Relaxed structures from a DFT study of cyclo[CH2CH2CH2CH2CH2CH] adsorbed on Mo(321)

They can include metastable forms and reference structures, such as a clean host or a free molecule. Learned potentials proposed many of the starting structures, and made any amorphous part.

A slab (C6H11Mo66), relaxed in rev-vdW-DF2 with the first 30 atoms held:
83
Lattice="9.9571 0 0 -1.9914 11.1768 0 0 0 27.5" pbc="T T F"
Mo 0 0 6
Mo 7.966 1.863 6
Mo 5.974 3.726 6
Mo 3.983 5.588 6
Mo 1.991 7.451 6
Mo 0 9.314 6
Mo 2.987 0.532 6.841
Mo 0.996 2.395 6.841
Mo 8.961 4.258 6.841
Mo 6.97 6.121 6.841
Mo 4.978 7.983 6.841
Mo 2.987 9.846 6.841
Mo 5.974 1.065 7.683
Mo 3.983 2.927 7.683
Mo 1.991 4.79 7.683
Mo 0 6.653 7.683
Mo 7.966 8.516 7.683
Mo 5.974 10.379 7.683
Mo 8.961 1.597 8.525
Mo 6.97 3.46 8.525
Mo 4.978 5.322 8.525
Mo 2.987 7.185 8.525
Mo 0.996 9.048 8.525
Mo -0.996 10.911 8.525
Mo 3.983 0.266 9.366
Mo 1.991 2.129 9.366
Mo 0 3.992 9.366
Mo 7.966 5.854 9.366
Mo 5.974 7.717 9.366
Mo 3.983 9.58 9.366
Mo 6.992 0.797 10.218
Mo 5.002 2.655 10.218
Mo 3.005 4.512 10.223
Mo 1.013 6.373 10.22
Mo -0.977 8.246 10.215
Mo 6.992 10.11 10.216
Mo 0.041 1.311 11.068
Mo 8.009 3.175 11.072
Mo 6.011 5.03 11.067
Mo 4.019 6.888 11.065
Mo 2.024 8.748 11.068
Mo 0.038 10.616 11.069
Mo 3.026 1.84 11.907
Mo 1.021 3.718 11.904
Mo -0.979 5.585 11.875
Mo 6.994 7.441 11.895
Mo 5.008 9.299 11.902
Mo 3.021 11.159 11.902
Mo 7.992 0.52 12.766
Mo 6.009 2.384 12.775
Mo 3.995 4.229 12.777
Mo 1.99 6.084 12.788
Mo 0.01 7.945 12.77
Mo 7.986 9.832 12.771
Mo 0.974 1.109 13.482
Mo 8.967 2.98 13.478
Mo 6.962 4.825 13.471
Mo 4.936 6.676 13.47
Mo 2.951 8.531 13.469
Mo 0.965 10.384 13.484
Mo 3.973 1.527 14.219
Mo 7.918 7.176 14.193
Mo 5.924 9.037 14.225
Mo 3.964 10.874 14.226
Mo 1.973 3.418 14.316
Mo 0.04 5.266 14.351
H 3.302 3.896 15.927
H 3.413 6.306 15.936
H -0.61 5.894 16.135
H 1.25 7.44 16.13
C 1.145 4.44 16.261
H 0.672 3.497 16.589
C 2.627 4.434 16.677
C 0.313 5.603 16.804
C 3.266 5.798 16.911
C 1.054 6.917 17.084
H 4.267 5.657 17.348
H 2.736 3.803 17.579
H -0.25 5.271 17.695
H 0.391 7.576 17.668
C 2.385 6.68 17.791
H 2.882 7.646 17.977
H 2.223 6.203 18.776

A slab (C6H11Mo66), relaxed in rev-vdW-DF2 with the first 30 atoms held:
83
Lattice="9.9571 0 0 -1.9914 11.1768 0 0 0 27.5" pbc="T T F"
Mo 0 0 6
Mo 7.966 1.863 6
Mo 5.974 3.726 6
Mo 3.983 5.588 6
Mo 1.991 7.451 6
Mo 0 9.314 6
Mo 2.987 0.532 6.841
Mo 0.996 2.395 6.841
Mo 8.961 4.258 6.841
Mo 6.97 6.121 6.841
Mo 4.978 7.983 6.841
Mo 2.987 9.846 6.841
Mo 5.974 1.065 7.683
Mo 3.983 2.927 7.683
Mo 1.991 4.79 7.683
Mo 0 6.653 7.683
Mo 7.966 8.516 7.683
Mo 5.974 10.379 7.683
Mo 8.961 1.597 8.525
Mo 6.97 3.46 8.525
Mo 4.978 5.322 8.525
Mo 2.987 7.185 8.525
Mo 0.996 9.048 8.525
Mo -0.996 10.911 8.525
Mo 3.983 0.266 9.366
Mo 1.991 2.129 9.366
Mo 0 3.992 9.366
Mo 7.966 5.854 9.366
Mo 5.974 7.717 9.366
Mo 3.983 9.58 9.366
Mo 6.989 0.798 10.216
Mo 5.001 2.659 10.217
Mo 3.01 4.521 10.217
Mo 1.021 6.383 10.218
Mo -0.979 8.241 10.223
Mo 6.986 10.102 10.217
Mo 0.035 1.299 11.068
Mo 8.005 3.168 11.068
Mo 6.018 5.034 11.068
Mo 4.027 6.899 11.071
Mo 2.027 8.756 11.071
Mo 0.038 10.613 11.068
Mo 3.02 1.844 11.904
Mo 1.032 3.708 11.904
Mo -0.95 5.566 11.899
Mo 6.991 7.445 11.913
Mo 4.993 9.316 11.872
Mo 3.015 11.169 11.898
Mo 7.976 0.502 12.763
Mo 5.994 2.38 12.774
Mo 4.007 4.243 12.765
Mo 2.021 6.106 12.777
Mo 0.015 7.952 12.793
Mo 7.963 9.816 12.786
Mo 0.962 1.079 13.471
Mo 8.933 2.952 13.482
Mo 6.949 4.822 13.479
Mo 4.97 6.696 13.464
Mo 2.996 8.553 13.471
Mo 0.957 10.407 13.478
Mo 3.943 1.576 14.226
Mo 1.971 3.43 14.22
Mo -0.01 5.284 14.24
Mo 3.95 10.894 14.207
Mo 7.98 7.124 14.271
Mo 6.051 9.036 14.35
H 6.186 10.26 15.994
C 7.094 8.231 16.183
H 7.964 10.221 16.16
H 8.149 7.854 16.341
H 5.071 7.534 16.547
C 7.064 9.71 16.535
H 6.308 6.307 16.797
C 6.088 7.375 16.966
C 6.832 10.047 18.018
H 6.612 11.122 18.118
H 4.763 9.434 18.194
C 6.038 7.709 18.461
H 7.786 9.866 18.545
C 5.739 9.195 18.657
H 7.008 7.462 18.93
H 5.273 7.087 18.954
H 5.651 9.441 19.726

A slab (C6H11Mo66), relaxed in rev-vdW-DF2 with the first 30 atoms held:
83
Lattice="9.9571 0 0 -1.9914 11.1768 0 0 0 27.5" pbc="T T F"
Mo 0 0 6
Mo 7.966 1.863 6
Mo 5.974 3.726 6
Mo 3.983 5.588 6
Mo 1.991 7.451 6
Mo 0 9.314 6
Mo 2.987 0.532 6.841
Mo 0.996 2.395 6.841
Mo 8.961 4.258 6.841
Mo 6.97 6.121 6.841
Mo 4.978 7.983 6.841
Mo 2.987 9.846 6.841
Mo 5.974 1.065 7.683
Mo 3.983 2.927 7.683
Mo 1.991 4.79 7.683
Mo 0 6.653 7.683
Mo 7.966 8.516 7.683
Mo 5.974 10.379 7.683
Mo 8.961 1.597 8.525
Mo 6.97 3.46 8.525
Mo 4.978 5.322 8.525
Mo 2.987 7.185 8.525
Mo 0.996 9.048 8.525
Mo -0.996 10.911 8.525
Mo 3.983 0.266 9.366
Mo 1.991 2.129 9.366
Mo 0 3.992 9.366
Mo 7.966 5.854 9.366
Mo 5.974 7.717 9.366
Mo 3.983 9.58 9.366
Mo 6.984 0.788 10.218
Mo 5 2.659 10.216
Mo 3.01 4.522 10.216
Mo 1.019 6.384 10.219
Mo -0.972 8.243 10.218
Mo 6.987 10.101 10.22
Mo 0.038 1.301 11.066
Mo 8 3.163 11.07
Mo 6.012 5.026 11.072
Mo 4.026 6.9 11.072
Mo 2.034 8.762 11.069
Mo 0.034 10.619 11.067
Mo 3.013 1.856 11.897
Mo 1.029 3.711 11.904
Mo -0.961 5.569 11.904
Mo 7.013 7.428 11.906
Mo 5.005 9.311 11.915
Mo 2.995 11.172 11.868
Mo 7.981 0.503 12.767
Mo 5.989 2.342 12.774
Mo 4.005 4.24 12.776
Mo 2.017 6.108 12.767
Mo 0.031 7.973 12.779
Mo 7.98 9.82 12.779
Mo 0.967 1.096 13.467
Mo 8.925 2.94 13.479
Mo 6.937 4.805 13.481
Mo 4.958 6.686 13.487
Mo 2.98 8.569 13.482
Mo 0.987 10.413 13.465
Mo 3.952 1.587 14.206
Mo 1.951 3.446 14.228
Mo -0.027 5.293 14.22
Mo 7.95 7.141 14.237
Mo 5.965 8.994 14.276
Mo 3.992 10.834 14.361
H 8.103 1.76 15.775
H 7.289 10.872 16.13
H 3.088 11.051 16.084
C 5.217 10.192 16.183
H 5.425 9.098 16.382
H 6.033 2.127 16.645
C 6.38 11.03 16.737
C 8.062 1.351 16.807
C 3.876 10.534 16.816
H 3.314 9.638 17.116
C 6.676 1.662 17.419
H 8.865 1.856 17.365
H 6.624 10.658 17.752
C 5.968 0.406 17.929
H 6.762 2.401 18.229
H 4.959 0.654 18.296
H 4.527 11.141 18.778

A slab (C6H11Mo66), relaxed in rev-vdW-DF2 with the first 30 atoms held:
83
Lattice="9.9571 0 0 -1.9914 11.1768 0 0 0 27.5" pbc="T T F"
Mo 0 0 6
Mo 7.966 1.863 6
Mo 5.974 3.726 6
Mo 3.983 5.588 6
Mo 1.991 7.451 6
Mo 0 9.314 6
Mo 2.987 0.532 6.841
Mo 0.996 2.395 6.841
Mo 8.961 4.258 6.841
Mo 6.97 6.121 6.841
Mo 4.978 7.983 6.841
Mo 2.987 9.846 6.841
Mo 5.974 1.065 7.683
Mo 3.983 2.927 7.683
Mo 1.991 4.79 7.683
Mo 0 6.653 7.683
Mo 7.966 8.516 7.683
Mo 5.974 10.379 7.683
Mo 8.961 1.597 8.525
Mo 6.97 3.46 8.525
Mo 4.978 5.322 8.525
Mo 2.987 7.185 8.525
Mo 0.996 9.048 8.525
Mo -0.996 10.911 8.525
Mo 3.983 0.266 9.366
Mo 1.991 2.129 9.366
Mo 0 3.992 9.366
Mo 7.966 5.854 9.366
Mo 5.974 7.717 9.366
Mo 3.983 9.58 9.366
Mo 6.992 0.796 10.217
Mo 5.001 2.659 10.217
Mo 3.012 4.52 10.218
Mo 1.012 6.378 10.223
Mo -0.98 8.239 10.217
Mo 6.989 10.113 10.216
Mo 0.039 1.306 11.068
Mo 8.01 3.172 11.067
Mo 6.017 5.036 11.071
Mo 4.018 6.893 11.071
Mo 2.029 8.751 11.068
Mo 0.034 10.613 11.067
Mo 3.023 1.845 11.904
Mo 1.04 3.704 11.9
Mo -0.975 5.583 11.914
Mo 6.983 7.454 11.871
Mo 5.005 9.307 11.897
Mo 3.02 11.158 11.904
Mo 7.985 0.518 12.774
Mo 5.997 2.38 12.765
Mo 4.011 4.244 12.777
Mo 2.005 6.089 12.794
Mo -0.004 7.955 12.786
Mo 7.975 9.816 12.763
Mo 0.966 1.089 13.482
Mo 8.94 2.959 13.48
Mo 6.958 4.83 13.461
Mo 4.986 6.691 13.47
Mo 2.948 8.544 13.478
Mo 0.961 10.393 13.471
Mo 3.962 1.567 14.22
Mo 1.979 3.422 14.24
Mo 5.94 9.032 14.206
Mo 3.943 10.89 14.226
Mo 0.011 5.261 14.272
Mo 8.037 7.177 14.348
H 8.23 8.434 15.95
C -0.896 6.375 16.183
H 0.04 8.335 16.177
H 0.14 5.961 16.362
H 7.006 5.735 16.481
C -0.888 7.857 16.525
H 8.202 4.482 16.793
C 8.004 5.557 16.941
C -1.166 8.216 17.995
H 6.696 7.676 18.081
H -1.35 9.3 18.077
C 7.898 5.914 18.428
C 7.641 7.411 18.592
H -0.242 8.005 18.563
H 7.093 5.323 18.893
H 8.838 5.641 18.943
H 7.511 7.674 19.654

A slab (C6H11Mo66), relaxed in rev-vdW-DF2 with the first 30 atoms held:
83
Lattice="9.9571 0 0 -1.9914 11.1768 0 0 0 27.5" pbc="T T F"
Mo 0 0 6
Mo 7.966 1.863 6
Mo 5.974 3.726 6
Mo 3.983 5.588 6
Mo 1.991 7.451 6
Mo 0 9.314 6
Mo 2.987 0.532 6.841
Mo 0.996 2.395 6.841
Mo 8.961 4.258 6.841
Mo 6.97 6.121 6.841
Mo 4.978 7.983 6.841
Mo 2.987 9.846 6.841
Mo 5.974 1.065 7.683
Mo 3.983 2.927 7.683
Mo 1.991 4.79 7.683
Mo 0 6.653 7.683
Mo 7.966 8.516 7.683
Mo 5.974 10.379 7.683
Mo 8.961 1.597 8.525
Mo 6.97 3.46 8.525
Mo 4.978 5.322 8.525
Mo 2.987 7.185 8.525
Mo 0.996 9.048 8.525
Mo -0.996 10.911 8.525
Mo 3.983 0.266 9.366
Mo 1.991 2.129 9.366
Mo 0 3.992 9.366
Mo 7.966 5.854 9.366
Mo 5.974 7.717 9.366
Mo 3.983 9.58 9.366
Mo 6.996 0.795 10.218
Mo 4.996 2.652 10.225
Mo 3.004 4.512 10.218
Mo 1.016 6.386 10.215
Mo -0.974 8.246 10.217
Mo 6.992 10.11 10.217
Mo 0.047 1.312 11.073
Mo 8.003 3.167 11.071
Mo 6.012 5.027 11.067
Mo 4.018 6.887 11.07
Mo 2.032 8.756 11.066
Mo 0.043 10.622 11.07
Mo 3.014 1.855 11.916
Mo 1.013 3.726 11.876
Mo -0.967 5.58 11.896
Mo 7.001 7.434 11.902
Mo 5.016 9.295 11.903
Mo 3.03 11.157 11.902
Mo 7.996 0.519 12.778
Mo 5.985 2.37 12.791
Mo 3.981 4.227 12.789
Mo 2.005 6.098 12.765
Mo 0.021 7.967 12.771
Mo 7.992 9.834 12.767
Mo 0.985 1.111 13.473
Mo 8.961 2.962 13.47
Mo 6.929 4.82 13.476
Mo 4.944 6.667 13.479
Mo 2.96 8.536 13.482
Mo 0.974 10.399 13.463
Mo -0.041 5.315 14.194
Mo 7.917 7.172 14.225
Mo 5.962 9.016 14.223
Mo 3.98 10.873 14.221
Mo 3.969 1.568 14.293
Mo 2.063 3.457 14.336
H 2.364 4.7 16.006
H 4.365 2.966 16.141
C 3.288 2.673 16.188
H 3.502 0.486 16.334
H 1.071 0.904 16.544
H 0.421 3.321 16.557
C 2.517 3.856 16.775
C 3.146 1.354 16.955
C 1.724 1.066 17.424
C 1.148 3.5 17.377
H 3.141 4.397 17.511
H 3.834 1.358 17.824
H 0.768 4.369 17.937
H 1.705 0.133 18.009
C 1.19 2.242 18.241
H 0.181 2.02 18.622
H 1.838 2.408 19.122
